Relaxed point defects in ZnIn2SnP4 (I-4)

Each is one defect in a periodic cell, named by the atoms that it adds and removes. Nearby atoms may have rearranged, and its site needn't be the most stable one. Unless it was free, the lattice is the bulk crystal's, which may come from another functional.

Zn in place of one Sn atom (In12P24Sn5Zn7, charge -1, atomic moments summing to 0.6 μB), relaxed in r2SCAN+rVV10:
48
Lattice="2.8828 -8.6483 -5.7454 2.8828 8.6483 -5.7454 8.6483 -2.8828 5.7454" pbc="T T T"
Sn 5.771 -2.884 -8.622
Zn 5.763 2.88 -8.61
P 4.34 1.616 -7.21
P 4.268 -4.225 -7.114
P 7.255 -1.508 -7.122
In 5.704 0.045 -5.78
Zn 2.913 2.822 -5.779
Zn 2.935 -8.622 -5.708
In 5.714 -5.806 -5.696
Zn 8.639 -2.873 -5.747
P 7.288 -4.265 -4.386
P 13.064 -4.257 -4.376
P 4.239 -1.504 -4.38
P 10.007 -1.497 -4.382
P 7.295 1.499 -4.393
P 4.23 4.259 -4.392
P 4.147 -7.189 -4.306
In 5.712 -8.601 -2.908
Sn 8.64 -5.756 -2.868
Sn 2.888 -0.018 -2.863
Sn 8.643 -0.004 -2.879
In 5.759 2.876 -2.886
In 5.722 -2.935 -2.838
In 11.574 -2.831 -2.832
P 4.308 -4.496 -1.467
P 10.148 -10.18 -1.355
P 7.139 -7.116 -1.375
P 10.156 -4.401 -1.381
P 1.389 -1.37 -1.363
P 7.144 -1.367 -1.382
P 10.154 1.345 -1.378
P 4.379 1.36 -1.365
P 7.146 4.411 -1.379
In 8.685 -8.598 0.049
Zn 11.481 -5.792 0.038
Zn 5.729 -5.714 -0.034
In 2.936 -2.938 -0.036
In 8.647 -2.892 0.015
Zn 5.761 -0.014 0.004
In 8.658 2.883 0.008
P 10.265 -7.221 1.433
P 7.119 -4.4 1.382
P 4.398 -1.387 1.375
P 10.183 -1.386 1.38
P 7.117 1.381 1.375
In 8.706 -5.815 2.845
Sn 5.773 -2.875 2.88
In 8.65 -0.002 2.89
